Relaxed crystal structures

Rb2TlAsI6 (Fm-3m), relaxed in r2SCAN:
{"group": "Fm-3m", "cell": {"a": 12.222}, "sites": [["Rb", "8c", 0.25, 0.25, 0.25], ["Tl", "4a", 0, 0, 0], ["As", "4b", 0.5, 0.5, 0.5], ["I", "24e", 0.2655, 0, 0]]}

Rb2TlSbCl6 (Fm-3m), relaxed in r2SCAN:
{"group": "Fm-3m", "cell": {"a": 11.262}, "sites": [["Rb", "8c", 0.25, 0.25, 0.25], ["Tl", "4a", 0, 0, 0], ["Sb", "4b", 0.5, 0.5, 0.5], ["Cl", "24e", 0.2655, 0, 0]]}

Cs2InSbCl6 (R-3), relaxed in r2SCAN:
{"group": "R-3", "cell": {"a": 7.998, "c": 18.924}, "sites": [["Cs", "6c", 0, 0, 0.251], ["In", "3a", 0, 0, 0], ["Sb", "3b", 0, 0, 0.5], ["Cl", "18f", 0.0226, 0.4652, 0.2471]]}

Cs2TlSbI6 (C2/m), relaxed in r2SCAN:
{"group": "C2/m", "cell": {"a": 15.766, "b": 8.72, "c": 9.096, "beta": 127.67}, "sites": [["Cs", "4i", 0.2556, 0, 0.7501], ["Tl", "2d", 0, 0.5, 0.5], ["Sb", "2a", 0, 0, 0], ["I", "4i", 0.2342, 0, 0.1589], ["I", "8j", 0.0446, 0.2436, 0.2766]]}

Cs2TlSbI6 (R-3), relaxed in r2SCAN:
{"group": "R-3", "cell": {"a": 9.074, "c": 20.802}, "sites": [["Cs", "6c", 0, 0, 0.2531], ["Tl", "3a", 0, 0, 0], ["Sb", "3b", 0, 0, 0.5], ["I", "18f", 0.0259, 0.4471, 0.2497]]}

Rb2TlSbI6 (R3), relaxed in r2SCAN:
{"group": "R3", "cell": {"a": 8.847, "c": 21.501}, "sites": [["Rb", "3a", 0, 0, 0.275], ["Rb", "3a", 0, 0, 0.7655], ["Tl", "3a", 0, 0, 0.491], ["Sb", "3a", 0, 0, -0.0132], ["I", "9b", 0.0699, 0.3142, 0.0657], ["I", "9b", -0.0578, -0.3014, -0.0965]]}

K2TlSbI6 (R3), relaxed in r2SCAN:
{"group": "R3", "cell": {"a": 8.611, "c": 22.048}, "sites": [["K", "3a", 0, 0, 0.281], ["K", "3a", 0, 0, 0.7696], ["Tl", "3a", 0, 0, 0.4817], ["Sb", "3a", 0, 0, -0.0249], ["I", "9b", 0.0493, 0.3152, 0.0525], ["I", "9b", -0.0312, -0.2971, -0.1076]]}
